Relaxed structures from a DFT study of these cases:
- solid Fe(tBu-amd)2; molecular crystal, 2 formula units per primitive cell
- gaseous Fe(tBu-amd)2; 2 formula units per primitive cell

They can include metastable forms, forms that only their symmetry keeps from distorting, and reference structures, such as a clean host or a free molecule. Many lattices were held, and may come from another functional.

The crystal (FeC20H42N4, net moment 8 μB), relaxed in rev-vdW-DF2 with the lattice free:
{"group": "Aea2", "cell": {"a": 14.807, "b": 13.521, "c": 11.322}, "sites": [["C", "8b", 0.0071, 0.2061, 0.0272], ["C", "8b", 0.0079, 0.3132, 0.9806], ["C", "8b", 0.0419, 0.2999, 0.6468], ["C", "8b", 0.1053, 0.1739, 0.0479], ["C", "8b", 0.1121, 0.3668, 0.3917], ["C", "8b", 0.1731, 0.0795, 0.7006], ["C", "8b", 0.1813, 0.2853, 0.4022], ["C", "8b", 0.2022, 0.4829, 0.261], ["C", "8b", 0.2169, 0.0061, 0.3424], ["C", "8b", 0.23, 0.4095, 0.1639], ["Fe", "4a", 0, 0, 0.878], ["H", "8b", 0.0088, 0.2512, 0.7119], ["H", "8b", 0.0386, 0.3626, 0.0471], ["H", "8b", 0.04, 0.3766, 0.6802], ["H", "8b", 0.048, 0.3179, 0.8988], ["H", "8b", 0.06, 0.1581, 0.4619], ["H", "8b", 0.1071, 0.0966, 0.0792], ["H", "8b", 0.113, 0.2772, 0.6407], ["H", "8b", 0.1143, 0.0659, 0.6431], ["H", "8b", 0.1379, 0.2217, 0.1141], ["H", "8b", 0.1443, 0.1778, 0.9651], ["H", "8b", 0.153, 0.1347, 0.7671], ["H", "8b", 0.1623, 0.0417, 0.2912], ["H", "8b", 0.1683, 0.2283, 0.3345], ["H", "8b", 0.1727, 0.396, 0.1041], ["H", "8b", 0.1783, 0.2489, 0.4887], ["H", "8b", 0.1881, 0.4397, 0.8839], ["H", "8b", 0.2139, 0.4401, 0.6111], ["H", "8b", 0.2285, 0.11, 0.6468], ["H", "8b", 0.2379, 0.0569, 0.4133], ["H", "8b", 0.2476, 0.3381, 0.6999], ["H", "8b", 0.2499, 0.3128, 0.889], ["N", "8b", 0.0298, 0.3652, 0.442], ["N", "8b", 0.1226, 0.45, 0.3282]]}

A free molecule (20 C, 1 Fe, 42 H and 4 N atoms, net moment 4 μB), relaxed in rev-vdW-DF2:
67
pbc="F F F"
H 3.736 1.994 -2.33
H 2.223 2.909 -2.103
H 2.748 2.427 -3.739
H 3.578 -0.576 -2.879
H 2.699 -0.132 -4.359
H 1.97 -1.273 -3.192
H -0.007 1.875 -2.746
H -0.108 0.142 -3.14
H 0.648 1.276 -4.302
H 3.854 -1.7 1.746
H 2.263 -2.469 1.962
H 3.216 -1.957 3.385
H 4.109 0.836 2.391
H 3.315 0.611 3.962
H 2.637 1.765 2.782
H 0.444 0.549 3.222
H 1.249 -0.683 4.242
H 0.283 -1.176 2.815
H -4.353 2.093 -0.183
H -3.055 2.612 -1.291
H -3.677 3.728 -0.045
H -3.718 1.51 2.305
H -3.16 3.188 2.48
H -2.055 1.833 2.847
H -0.76 3.214 -0.383
H -0.341 2.84 1.306
H -1.471 4.183 0.945
H -3.132 -3.09 1.199
H -1.399 -3.266 1.564
H -2.241 -4.501 0.586
H -3.839 -2.626 -1.291
H -2.814 -3.93 -1.921
H -2.563 -2.255 -2.481
H -0.121 -2.689 -1.907
H -0.499 -4.285 -1.188
H 0.352 -3.036 -0.226
H 4.201 1.486 0.047
H 4.304 0.231 -1.204
H 4.425 -0.212 0.511
H -4.378 -0.31 -0.77
H -4.373 0.229 0.921
H -4.168 -1.492 0.537
N 1.579 0.463 -1.168
N 1.727 -0.018 0.975
N -1.782 0.883 0.34
N -1.538 -1.235 -0.204
C 2.703 2.107 -2.686
C 2.58 -0.361 -3.287
C 0.521 1.041 -3.234
C 2.937 -1.69 2.353
C 3.131 0.786 2.89
C 0.975 -0.415 3.21
C -3.425 2.677 -0.255
C -2.854 2.176 2.171
C -1.156 3.171 0.644
C -2.166 -3.421 0.79
C -2.816 -2.875 -1.606
C -0.429 -3.205 -0.984
C 3.921 0.45 -0.202
C -3.917 -0.475 0.217
C 1.884 0.807 -2.56
C 2.226 -0.323 2.32
C -2.336 2.187 0.719
C -1.777 -2.654 -0.489
C 2.42 0.29 -0.135
C -2.422 -0.278 0.128
Fe -0.006 0.037 -0.023

A free molecule (20 C, 1 Fe, 42 H and 4 N atoms, net moment 4 μB), relaxed in rev-vdW-DF2:
67
pbc="F F F"
H 3.71 2.059 -2.295
H 2.186 2.952 -2.045
H 2.71 2.506 -3.692
H 1.982 -1.213 -3.207
H 3.581 -0.502 -2.883
H 2.696 -0.043 -4.354
H -0.034 1.901 -2.702
H -0.114 0.174 -3.124
H 0.624 1.337 -4.269
H 3.911 -1.677 1.73
H 2.342 -2.495 1.922
H 3.27 -1.983 3.36
H 3.303 0.575 3.979
H 2.584 1.731 2.826
H 4.083 0.859 2.411
H 0.428 0.443 3.231
H 1.269 -0.778 4.234
H 0.323 -1.28 2.798
H -4.342 2.094 -0.193
H -3.033 2.611 -1.288
H -3.658 3.724 -0.04
H -3.731 1.486 2.293
H -3.171 3.162 2.486
H -2.072 1.802 2.855
H -0.743 3.2 -0.354
H -0.34 2.811 1.336
H -1.461 4.161 0.975
H -2.281 -4.52 0.536
H -3.182 -3.11 1.138
H -1.46 -3.297 1.548
H -3.817 -2.605 -1.365
H -2.794 -3.92 -1.975
H -2.505 -2.245 -2.518
H -0.085 -2.697 -1.881
H -0.497 -4.299 -1.193
H 0.339 -3.07 -0.192
H 4.174 1.534 0.062
H 4.304 0.284 -1.192
H 4.435 -0.16 0.522
H -4.364 -0.287 -0.809
H -4.38 0.212 0.894
H -4.182 -1.501 0.473
N 1.574 0.482 -1.152
N 1.734 -0.043 0.979
N -1.779 0.867 0.344
N -1.537 -1.25 -0.205
C 2.674 2.166 -2.644
C 2.58 -0.292 -3.287
C 0.504 1.082 -3.205
C 2.99 -1.705 2.331
C 3.11 0.767 2.911
C 0.99 -0.504 3.205
C -3.41 2.672 -0.254
C -2.863 2.151 2.173
C -1.148 3.151 0.669
C -2.207 -3.441 0.752
C -2.79 -2.866 -1.654
C -0.423 -3.222 -0.973
C 3.917 0.492 -0.189
C -3.919 -0.479 0.181
C 1.871 0.855 -2.539
C 2.239 -0.359 2.32
C -2.332 2.171 0.726
C -1.779 -2.665 -0.509
C 2.419 0.301 -0.124
C -2.421 -0.291 0.118
Fe -0.003 0.019 -0.011
